Relaxed crystal structures

Ba2YAlO5 (P21/m), relaxed in r2SCAN:
{"group": "P2_1/m", "cell": {"a": 7.424, "b": 6.045, "c": 7.249, "beta": 117.26}, "sites": [["Ba", "2e", 0.362, 0.75, 0.1595], ["Ba", "2e", 0.8836, 0.75, 0.6289], ["Y", "2e", 0.1408, 0.25, 0.8913], ["Al", "2e", 0.3386, 0.75, 0.6695], ["O", "2a", 0, 0, 0], ["O", "4f", 0.2718, 0.5123, 0.7681], ["O", "2e", 0.3983, 0.25, 0.2451], ["O", "2e", 0.8255, 0.25, 0.5995]]}

Ba2YAlO5 (P21/c), relaxed in r2SCAN:
{"group": "P2_1/c", "cell": {"a": 7.656, "b": 6.027, "c": 14.534, "beta": 120.28}, "sites": [["Ba", "4e", 0.6341, 0.7558, 0.6504], ["Ba", "4e", 0.1196, 0.754, 0.623], ["Y", "4e", 0.8602, 0.2505, 0.126], ["Al", "4e", 0.6635, 0.7598, 0.9181], ["O", "4e", 0.9815, 0.9658, 0.2331], ["O", "4e", 0.7405, 0.5439, 0.0141], ["O", "4e", 0.7177, 0.0198, 0.9841], ["O", "4e", 0.5992, 0.2396, 0.6708], ["O", "4e", 0.1725, 0.239, 0.6343]]}

Cs2YAlO4 (Pca21), relaxed in r2SCAN:
{"group": "Pca2_1", "cell": {"a": 12.247, "b": 6.079, "c": 17.289}, "sites": [["Cs", "4a", 0.003, 0.5053, 0.063], ["Cs", "4a", 0.2555, 0.5445, 0.1877], ["Cs", "4a", 0.992, 0.0035, 0.9367], ["Cs", "4a", 0.74, 0.946, 0.8141], ["Y", "4a", 0.0069, 0.0039, 0.1883], ["Y", "4a", 0.7433, 0.4647, 0.9389], ["Al", "4a", 0.2621, 0.0316, 0.064], ["Al", "4a", 0.9974, 0.4963, 0.8123], ["O", "4a", 0.2823, 0.3, 0.026], ["O", "4a", 0.7187, 0.1486, 0.9891], ["O", "4a", 0.3884, 0.9311, 0.101], ["O", "4a", 0.5961, 0.5643, 0.8844], ["O", "4a", 0.1659, 0.0406, 0.1407], ["O", "4a", 0.8654, 0.454, 0.8518], ["O", "4a", 0.9863, 0.2274, 0.2814], ["O", "4a", 0.0169, 0.32, 0.7315]]}

Y3BiAl2O9 (P21/c), relaxed in r2SCAN:
{"group": "P2_1/c", "cell": {"a": 7.452, "b": 10.507, "c": 11.264, "beta": 108.71}, "sites": [["Y", "4e", 0.5265, 0.1081, 0.7864], ["Y", "4e", 0.0253, 0.0946, 0.8074], ["Y", "4e", 0.3439, 0.1292, 0.4416], ["Bi", "4e", 0.8385, 0.1239, 0.4198], ["Al", "4e", 0.2181, 0.1778, 0.1306], ["Al", "4e", 0.6518, 0.1762, 0.1163], ["O", "4e", 0.7893, 0.2322, 0.7432], ["O", "4e", 0.2281, 0.2408, 0.7693], ["O", "4e", 0.2067, 0.0147, 0.1476], ["O", "4e", 0.0772, 0.2337, 0.9832], ["O", "4e", 0.4335, 0.2358, 0.1207], ["O", "4e", 0.6305, 0.2298, 0.9642], ["O", "4e", 0.692, 0.0158, 0.1556], ["O", "4e", 0.0887, 0.9928, 0.39], ["O", "4e", 0.5462, 0.0024, 0.3894]]}

Ba4Y3AgAl4O15 (P63mc), relaxed in r2SCAN:
{"group": "P6_3mc", "cell": {"a": 11.357, "c": 6.723}, "sites": [["Ag", "2a", 0, 0, 0.843], ["Ba", "2b", "1/3", "2/3", 0.4648], ["Ba", "6c", 0.1591, 0.8409, 0.1574], ["Y", "6c", 0.4806, 0.5194, 0.8389], ["Al", "2b", "1/3", "2/3", 0.0103], ["Al", "6c", 0.1857, 0.8143, 0.662], ["O", "12d", 0.6675, 0.0714, 0.0313], ["O", "6c", 0.2531, 0.7469, 0.836], ["O", "6c", 0.418, 0.582, 0.1523], ["O", "6c", 0.8909, 0.1091, 0.2829]]}

Ba4Y3AgAl4O15 (P3m1), relaxed in r2SCAN:
{"group": "P3m1", "cell": {"a": 11.354, "c": 6.726}, "sites": [["Ag", "1a", 0, 0, 0.8716], ["Ag", "1a", 0, 0, 0.3127], ["Ba", "1b", "1/3", "2/3", 0.4659], ["Ba", "1c", "2/3", "1/3", 0.9636], ["Ba", "3d", 0.1606, 0.8394, 0.1577], ["Ba", "3d", 0.8424, 0.1576, 0.6569], ["Y", "3d", 0.4808, 0.5192, 0.8383], ["Y", "3d", 0.5197, 0.4803, 0.3396], ["Al", "1b", "1/3", "2/3", 0.0106], ["Al", "1c", "2/3", "1/3", 0.5101], ["Al", "3d", 0.1854, 0.8146, 0.6628], ["Al", "3d", 0.8141, 0.1859, 0.1611], ["O", "6e", 0.6673, 0.0713, 0.0309], ["O", "6e", 0.3323, 0.9284, 0.5316], ["O", "3d", 0.253, 0.747, 0.8364], ["O", "3d", 0.7469, 0.2531, 0.3355], ["O", "3d", 0.418, 0.582, 0.1527], ["O", "3d", 0.5819, 0.4181, 0.6518], ["O", "3d", 0.8905, 0.1095, 0.2832], ["O", "3d", 0.1083, 0.8917, 0.7817]]}

Ba4Y3AgAl4O15 (Cmc21), relaxed in r2SCAN:
{"group": "Cmc2_1", "cell": {"a": 11.304, "b": 19.547, "c": 6.782}, "sites": [["Ba", "4a", 0, 0.0241, 0], ["Ba", "4a", 0, 0.3336, 0.4596], ["Ag", "4a", 0, 0.1884, 0.1629], ["Ba", "8b", 0.2492, 0.9162, 0.1444], ["Y", "4a", 0, 0.4808, 0.8261], ["Y", "8b", 0.7191, 0.7573, 0.8319], ["Al", "4a", 0, 0.332, -0.0012], ["Al", "4a", 0, 0.1835, 0.6425], ["Al", "8b", 0.2731, 0.9088, 0.6536], ["O", "8b", 0.3658, 0.2924, 0.0303], ["O", "8b", 0.274, 0.6608, 0.012], ["O", "8b", 0.3701, 0.0365, 0.0221], ["O", "4a", 0, 0.2492, 0.83], ["O", "8b", 0.3766, 0.8714, 0.8209], ["O", "4a", 0, 0.4176, 0.135], ["O", "8b", 0.6268, 0.7925, 0.144], ["O", "4a", 0, 0.9026, 0.1949], ["O", "8b", 0.8352, 0.0436, 0.2715]]}
